Relaxed structures from a DFT study of interstitial Ti at the Lomer edge dislocation in Si (Fd-3m)

They can include metastable forms and reference structures, such as a clean host or a free molecule. Learned potentials proposed many of the starting structures, and made any amorphous part.

The defect in the dipole's cell (Si560Ti, charge +1, net moment 3 μB), relaxed in r2SCAN:
561
Lattice="19.118 -19.3038 -1.9265 19.1181 19.3038 1.9234 0 0 15.3992" pbc="T T T"
Si 27.361 -6.1 -0.09
Si 19.198 -17.249 -0.002
Si 21.215 -15.868 -0.003
Si 17.391 -15.84 -0.002
Si 15.892 -11.68 -0.002
Si 19.625 -11.741 -0.002
Si 23.465 -11.737 -0.002
Si 12.125 -11.555 -0.002
Si 25.448 -10.378 -0.002
Si 10.194 -10.29 -0.001
Si 14.049 -10.293 -0.002
Si 17.781 -10.319 -0.002
Si 21.549 -10.348 -0.003
Si 8.274 -6.472 -0.001
Si 12.114 -6.472 -0.002
Si 15.823 -6.311 -0.002
Si 19.523 -6.197 -0.003
Si 23.381 -6.173 0.003
Si 31.3 -6.053 -0.003
Si 10.193 -5.237 -0.001
Si 6.491 -5.023 -0.001
Si 13.896 -5.023 -0.002
Si 17.573 -4.815 -0.003
Si 21.385 -4.806 -0.006
Si 25.256 -4.73 -0.03
Si 33.35 -4.743 -0.008
Si 29.365 -4.577 -0.039
Si 9.003 -1.245 -0.001
Si 11.384 -1.245 -0.001
Si 5.411 -0.766 -0.001
Si 14.973 -0.765 -0.002
Si 1.542 -0.71 -0.001
Si 18.842 -0.708 -0.004
Si 35.907 -0.666 -0.005
Si 22.708 -0.648 -0.019
Si 26.645 -0.532 -0.02
Si 31.969 -0.531 -0.017
Si 18.852 -18.592 1.923
Si 17.578 -14.485 1.923
Si 21.392 -14.498 1.923
Si 19.531 -13.107 1.923
Si 23.394 -13.14 1.922
Si 15.825 -12.992 1.923
Si 10.194 -9.011 1.924
Si 14.048 -9.009 1.923
Si 17.78 -8.985 1.923
Si 21.544 -8.959 1.922
Si 25.438 -8.941 1.922
Si 29.332 -8.937 1.922
Si 8.262 -7.746 1.924
Si 12.125 -7.746 1.924
Si 15.892 -7.622 1.923
Si 19.623 -7.562 1.923
Si 23.463 -7.575 1.922
Si 27.383 -7.525 1.922
Ti 27.311 -4.62 1.922
Si 10.193 -3.993 1.924
Si 6.584 -3.722 1.924
Si 13.803 -3.723 1.924
Si 17.382 -3.461 1.923
Si 21.196 -3.445 1.923
Si 33.487 -3.356 1.922
Si 25.086 -3.294 1.922
Si 29.388 -3.081 1.922
Si 8.505 -2.477 1.924
Si 11.882 -2.478 1.924
Si 4.988 -2.099 1.924
Si 15.397 -2.097 1.923
Si 19.186 -2.048 1.923
Si 22.996 -1.982 1.923
Si 35.581 -2.018 1.922
Si 31.628 -1.871 1.922
Si 27.05 -1.834 1.922
Si 7.939 1.893 1.924
Si 12.448 1.894 1.924
Si 3.937 2.02 1.924
Si 16.449 2.022 1.923
Si 20.304 2.061 1.923
Si 24.1 2.107 1.923
Si 34.522 2.105 1.921
Si 27.62 2.481 1.922
Si 31 2.479 1.922
Si 10.193 3.108 1.924
Si 6.044 3.34 1.924
Si 14.342 3.341 1.924
Si 18.286 3.441 1.923
Si 22.113 3.466 1.923
Si 25.699 3.728 1.922
Si 32.922 3.724 1.922
Si 29.311 3.994 1.922
Si 8.258 7.478 1.924
Si 12.137 7.477 1.923
Si 16.041 7.568 1.923
Si 19.88 7.564 1.923
Si 23.613 7.625 1.923
Si 27.38 7.749 1.922
Si 10.198 8.916 1.924
Si 14.061 8.93 1.922
Si 17.957 8.956 1.923
Si 21.724 8.986 1.923
Si 25.457 9.012 1.923
Si 23.682 12.994 1.923
Si 16.121 13.132 1.922
Si 19.98 13.108 1.923
Si 18.118 14.497 1.923
Si 21.931 14.488 1.923
Si 19.199 -17.249 3.849
Si 21.216 -15.868 3.848
Si 17.392 -15.84 3.848
Si 15.892 -11.68 3.848
Si 19.625 -11.741 3.848
Si 23.464 -11.737 3.847
Si 12.125 -11.555 3.848
Si 25.448 -10.378 3.847
Si 10.194 -10.29 3.849
Si 14.049 -10.293 3.848
Si 17.781 -10.32 3.848
Si 21.549 -10.348 3.848
Si 8.274 -6.472 3.849
Si 12.114 -6.472 3.848
Si 15.823 -6.311 3.849
Si 19.523 -6.197 3.848
Si 23.381 -6.173 3.842
Si 31.3 -6.053 3.848
Si 10.194 -5.238 3.849
Si 6.491 -5.023 3.849
Si 13.896 -5.023 3.849
Si 17.573 -4.815 3.849
Si 9.003 -1.245 3.849
Si 11.384 -1.245 3.849
Si 5.411 -0.766 3.849
Si 14.973 -0.765 3.849
Si 1.542 -0.71 3.85
Si 35.907 -0.666 3.848
Si 7.545 0.544 3.849
Si 12.84 0.544 3.849
Si 3.605 0.667 3.849
Si 16.779 0.67 3.849
Si 34.106 0.774 3.848
Si 28.116 1.249 3.847
Si 30.499 1.247 3.847
Si 10.195 4.568 3.849
Si 6.169 4.738 3.849
Si 14.22 4.738 3.849
Si 18.111 4.81 3.849
Si 21.927 4.821 3.849
Si 25.607 5.027 3.848
Si 33.015 5.025 3.847
Si 29.311 5.24 3.847
Si 8.232 6.03 3.849
Si 12.157 6.03 3.849
Si 16.11 6.167 3.849
Si 19.975 6.198 3.848
Si 23.68 6.314 3.848
Si 27.391 6.475 3.847
Si 31.232 6.474 3.847
Si 17.96 10.346 3.849
Si 21.726 10.321 3.848
Si 25.457 10.295 3.848
Si 14.068 10.362 3.849
Si 16.044 11.732 3.849
Si 19.882 11.742 3.848
Si 23.614 11.682 3.848
Si 12.144 11.812 3.849
Si 22.12 15.843 3.848
Si 18.299 15.865 3.848
Si 20.313 17.251 3.848
Si 27.361 -6.1 3.934
Si 21.385 -4.806 3.852
Si 25.256 -4.731 3.874
Si 33.351 -4.743 3.853
Si 29.365 -4.578 3.884
Si 18.842 -0.708 3.85
Si 22.708 -0.648 3.865
Si 26.645 -0.532 3.866
Si 31.969 -0.531 3.861
Si 20.643 0.722 3.851
Si 24.517 0.78 3.853
Si 18.851 -18.593 5.773
Si 17.579 -14.484 5.773
Si 21.393 -14.498 5.773
Si 19.531 -13.107 5.773
Si 23.395 -13.139 5.773
Si 15.825 -12.992 5.773
Si 10.194 -9.011 5.774
Si 14.048 -9.01 5.773
Si 17.779 -8.985 5.773
Si 21.546 -8.956 5.772
Si 25.43 -8.95 5.775
Si 29.333 -8.943 5.776
Si 8.262 -7.746 5.774
Si 12.125 -7.746 5.773
Si 15.891 -7.622 5.774
Si 19.623 -7.562 5.774
Si 23.463 -7.567 5.775
Si 27.376 -7.531 5.836
Si 10.194 -3.993 5.774
Si 6.583 -3.722 5.774
Si 13.804 -3.722 5.774
Si 17.385 -3.459 5.773
Si 21.211 -3.434 5.775
Si 25.16 -3.32 5.784
Si 33.47 -3.341 5.775
Si 29.32 -3.09 5.781
Si 8.505 -2.478 5.774
Si 11.882 -2.478 5.774
Si 4.987 -2.099 5.774
Si 15.399 -2.097 5.773
Si 19.193 -2.051 5.774
Si 23.046 -2.012 5.78
Si 35.574 -2.019 5.773
Si 27.06 -1.887 5.778
Si 31.58 -1.889 5.779
Si 7.939 1.893 5.774
Si 12.448 1.894 5.774
Si 3.938 2.02 5.774
Si 16.448 2.022 5.774
Si 20.302 2.062 5.777
Si 24.098 2.108 5.779
Si 34.523 2.105 5.774
Si 27.62 2.482 5.773
Si 31 2.479 5.772
Si 10.193 3.107 5.774
Si 6.044 3.341 5.774
Si 14.342 3.341 5.774
Si 18.286 3.441 5.775
Si 22.112 3.467 5.775
Si 25.699 3.727 5.773
Si 32.922 3.724 5.771
Si 29.311 3.994 5.771
Si 8.258 7.478 5.773
Si 12.137 7.477 5.774
Si 16.041 7.568 5.774
Si 19.881 7.564 5.774
Si 23.613 7.625 5.773
Si 27.381 7.749 5.772
Si 10.198 8.916 5.774
Si 14.061 8.93 5.775
Si 17.957 8.956 5.774
Si 21.724 8.986 5.773
Si 25.457 9.012 5.773
Si 23.682 12.994 5.773
Si 16.121 13.132 5.775
Si 19.98 13.108 5.773
Si 18.118 14.497 5.774
Si 21.931 14.488 5.773
Si 19.199 -17.249 7.698
Si 21.215 -15.868 7.697
Si 17.392 -15.84 7.698
Si 15.891 -11.681 7.698
Si 19.626 -11.74 7.697
Si 23.463 -11.738 7.698
Si 12.125 -11.556 7.698
Si 25.445 -10.379 7.704
Si 10.194 -10.29 7.699
Si 14.048 -10.293 7.698
Si 17.781 -10.32 7.698
Si 21.55 -10.346 7.698
Si 8.273 -6.472 7.699
Si 12.114 -6.472 7.698
Si 15.824 -6.31 7.698
Si 19.526 -6.194 7.698
Si 23.391 -6.164 7.698
Si 27.35 -6.018 7.711
Si 31.28 -6.033 7.698
Si 10.193 -5.238 7.699
Si 6.491 -5.023 7.699
Si 13.896 -5.023 7.698
Si 17.575 -4.815 7.698
Si 21.389 -4.806 7.699
Si 25.28 -4.735 7.699
Si 33.343 -4.74 7.699
Si 29.32 -4.566 7.698
Si 9.003 -1.245 7.698
Si 11.384 -1.245 7.699
Si 5.411 -0.766 7.699
Si 14.975 -0.765 7.698
Si 1.541 -0.71 7.699
Si 18.845 -0.708 7.699
Si 22.715 -0.658 7.702
Si 35.906 -0.665 7.697
Si 26.662 -0.536 7.701
Si 31.967 -0.537 7.701
Si 7.545 0.543 7.699
Si 12.84 0.544 7.699
Si 3.604 0.667 7.699
Si 16.781 0.669 7.698
Si 20.651 0.716 7.699
Si 24.525 0.771 7.699
Si 34.101 0.77 7.697
Si 28.122 1.249 7.697
Si 30.504 1.247 7.697
Si 10.195 4.569 7.699
Si 6.169 4.738 7.699
Si 14.22 4.738 7.699
Si 18.111 4.81 7.699
Si 21.926 4.822 7.7
Si 25.607 5.028 7.698
Si 33.015 5.025 7.696
Si 29.312 5.24 7.696
Si 8.232 6.031 7.699
Si 12.157 6.031 7.7
Si 16.109 6.168 7.7
Si 19.974 6.198 7.699
Si 23.679 6.314 7.698
Si 27.392 6.475 7.697
Si 31.232 6.474 7.696
Si 17.96 10.346 7.699
Si 21.725 10.321 7.698
Si 25.457 10.295 7.697
Si 14.066 10.363 7.701
Si 16.043 11.732 7.701
Si 19.881 11.742 7.699
Si 23.614 11.682 7.697
Si 12.142 11.815 7.705
Si 22.119 15.843 7.698
Si 18.295 15.867 7.699
Si 20.311 17.251 7.698
Si 18.851 -18.593 9.622
Si 17.579 -14.484 9.622
Si 21.392 -14.499 9.622
Si 19.531 -13.107 9.622
Si 23.393 -13.141 9.622
Si 15.825 -12.993 9.623
Si 10.194 -9.011 9.623
Si 14.048 -9.009 9.623
Si 17.78 -8.984 9.623
Si 21.548 -8.955 9.622
Si 25.445 -8.934 9.622
Si 29.317 -8.926 9.622
Si 8.262 -7.746 9.624
Si 12.125 -7.746 9.623
Si 15.892 -7.622 9.623
Si 19.624 -7.562 9.622
Si 23.466 -7.569 9.622
Si 27.376 -7.486 9.622
Si 10.193 -3.992 9.623
Si 6.583 -3.722 9.624
Si 13.804 -3.722 9.623
Si 17.386 -3.459 9.622
Si 21.211 -3.433 9.622
Si 25.158 -3.332 9.622
Si 33.467 -3.34 9.622
Si 29.317 -3.1 9.622
Si 8.505 -2.478 9.623
Si 11.882 -2.478 9.624
Si 4.987 -2.099 9.624
Si 15.399 -2.098 9.623
Si 19.194 -2.052 9.623
Si 23.05 -2.015 9.622
Si 35.572 -2.019 9.621
Si 27.057 -1.89 9.622
Si 31.574 -1.891 9.622
Si 7.939 1.893 9.623
Si 12.448 1.893 9.623
Si 3.938 2.02 9.624
Si 16.45 2.021 9.623
Si 20.304 2.06 9.622
Si 24.102 2.105 9.623
Si 34.523 2.104 9.621
Si 27.622 2.482 9.621
Si 31.001 2.481 9.622
Si 10.193 3.107 9.623
Si 6.044 3.34 9.623
Si 14.343 3.34 9.624
Si 18.288 3.44 9.623
Si 22.115 3.464 9.623
Si 25.7 3.726 9.622
Si 32.924 3.724 9.622
Si 29.312 3.995 9.622
Si 8.258 7.478 9.624
Si 12.136 7.477 9.625
Si 16.04 7.569 9.625
Si 19.88 7.565 9.623
Si 23.613 7.626 9.622
Si 27.381 7.749 9.622
Si 10.198 8.917 9.63
Si 14.06 8.931 9.626
Si 17.956 8.957 9.624
Si 21.724 8.986 9.623
Si 25.457 9.012 9.622
Si 23.682 12.994 9.622
Si 16.115 13.136 9.624
Si 19.978 13.109 9.623
Si 18.115 14.498 9.624
Si 21.929 14.488 9.623
Si 19.198 -17.249 11.547
Si 21.215 -15.868 11.547
Si 17.392 -15.839 11.546
Si 15.892 -11.68 11.548
Si 19.626 -11.74 11.547
Si 23.463 -11.738 11.545
Si 12.125 -11.555 11.548
Si 25.445 -10.379 11.54
Si 10.194 -10.29 11.548
Si 14.049 -10.293 11.548
Si 17.781 -10.32 11.547
Si 21.549 -10.346 11.546
Si 8.273 -6.472 11.549
Si 12.114 -6.472 11.548
Si 15.824 -6.31 11.548
Si 19.526 -6.194 11.547
Si 23.392 -6.164 11.546
Si 27.35 -6.018 11.533
Si 31.28 -6.033 11.546
Si 10.193 -5.238 11.548
Si 6.491 -5.023 11.548
Si 13.896 -5.023 11.548
Si 17.575 -4.815 11.547
Si 21.389 -4.805 11.546
Si 25.28 -4.734 11.545
Si 33.343 -4.74 11.545
Si 29.32 -4.565 11.545
Si 9.003 -1.245 11.548
Si 11.384 -1.245 11.548
Si 5.411 -0.766 11.549
Si 14.975 -0.765 11.547
Si 1.541 -0.71 11.549
Si 18.846 -0.708 11.547
Si 22.715 -0.658 11.543
Si 35.906 -0.665 11.545
Si 26.662 -0.536 11.544
Si 31.967 -0.537 11.543
Si 7.545 0.543 11.548
Si 12.84 0.544 11.548
Si 3.604 0.667 11.549
Si 16.782 0.668 11.547
Si 20.651 0.716 11.546
Si 24.526 0.771 11.546
Si 34.101 0.77 11.545
Si 28.122 1.249 11.546
Si 30.504 1.247 11.547
Si 10.195 4.568 11.548
Si 6.168 4.738 11.548
Si 14.22 4.737 11.548
Si 18.111 4.809 11.547
Si 21.926 4.821 11.546
Si 25.608 5.028 11.546
Si 33.015 5.025 11.547
Si 29.312 5.24 11.547
Si 8.232 6.03 11.548
Si 12.157 6.029 11.548
Si 16.11 6.166 11.548
Si 19.975 6.198 11.547
Si 23.68 6.314 11.547
Si 27.392 6.475 11.547
Si 31.232 6.474 11.547
Si 17.958 10.347 11.548
Si 21.725 10.321 11.547
Si 25.457 10.295 11.547
Si 14.061 10.369 11.548
Si 16.04 11.734 11.549
Si 19.88 11.742 11.548
Si 23.614 11.682 11.547
Si 12.135 11.821 11.549
Si 22.119 15.843 11.548
Si 18.294 15.868 11.548
Si 20.31 17.251 11.547
Si 27.376 -7.531 13.408
Si 18.852 -18.592 13.472
Si 17.578 -14.485 13.472
Si 21.393 -14.498 13.472
Si 19.531 -13.107 13.472
Si 23.395 -13.139 13.471
Si 15.825 -12.992 13.473
Si 10.194 -9.011 13.473
Si 14.048 -9.009 13.473
Si 17.779 -8.985 13.472
Si 21.546 -8.956 13.472
Si 25.43 -8.95 13.469
Si 29.333 -8.943 13.468
Si 8.262 -7.746 13.473
Si 12.125 -7.746 13.473
Si 15.891 -7.622 13.473
Si 19.623 -7.562 13.471
Si 23.463 -7.567 13.469
Si 10.194 -3.992 13.473
Si 6.583 -3.722 13.473
Si 13.804 -3.722 13.473
Si 17.385 -3.459 13.471
Si 21.211 -3.434 13.469
Si 25.16 -3.32 13.46
Si 33.47 -3.341 13.469
Si 29.32 -3.09 13.463
Si 8.505 -2.478 13.473
Si 11.882 -2.478 13.473
Si 4.987 -2.099 13.474
Si 15.399 -2.097 13.472
Si 19.193 -2.051 13.471
Si 23.046 -2.012 13.465
Si 35.574 -2.019 13.47
Si 27.06 -1.887 13.467
Si 31.579 -1.889 13.465
Si 7.939 1.893 13.473
Si 12.448 1.893 13.473
Si 3.938 2.02 13.474
Si 16.449 2.022 13.472
Si 20.302 2.061 13.469
Si 24.098 2.108 13.467
Si 34.523 2.105 13.468
Si 27.62 2.482 13.47
Si 31 2.479 13.472
Si 10.193 3.107 13.473
Si 6.044 3.34 13.473
Si 14.343 3.341 13.473
Si 18.286 3.441 13.472
Si 22.112 3.467 13.471
Si 25.699 3.727 13.471
Si 32.922 3.724 13.472
Si 29.311 3.994 13.472
Si 8.258 7.478 13.473
Si 12.136 7.477 13.472
Si 16.04 7.568 13.472
Si 19.88 7.564 13.472
Si 23.613 7.625 13.472
Si 27.381 7.749 13.472
Si 10.198 8.917 13.467
Si 14.06 8.931 13.471
Si 17.957 8.956 13.473
Si 21.724 8.986 13.472
Si 25.457 9.011 13.472
Si 23.682 12.994 13.472
Si 16.115 13.136 13.473
Si 19.978 13.109 13.473
Si 18.115 14.498 13.473
Si 21.929 14.488 13.472
Si 7.545 0.543 15.398
Si 12.84 0.544 15.398
Si 3.605 0.667 15.399
Si 16.779 0.67 15.397
Si 20.643 0.721 15.394
Si 24.518 0.78 15.392
Si 34.106 0.774 15.394
Si 28.116 1.249 15.396
Si 30.499 1.247 15.397
Si 10.195 4.569 15.398
Si 6.169 4.738 15.398
Si 14.22 4.738 15.398
Si 18.111 4.81 15.397
Si 21.927 4.821 15.397
Si 25.607 5.027 15.396
Si 33.015 5.025 15.396
Si 29.311 5.24 15.397
Si 8.232 6.031 15.398
Si 12.157 6.03 15.397
Si 16.11 6.167 15.397
Si 19.975 6.198 15.397
Si 23.68 6.314 15.397
Si 27.391 6.475 15.397
Si 31.232 6.474 15.396
Si 17.96 10.346 15.397
Si 21.725 10.321 15.397
Si 25.457 10.295 15.397
Si 14.066 10.363 15.396
Si 16.043 11.732 15.396
Si 19.881 11.742 15.397
Si 23.614 11.682 15.397
Si 12.142 11.815 15.392
Si 22.119 15.843 15.397
Si 18.295 15.867 15.397
Si 20.311 17.251 15.397
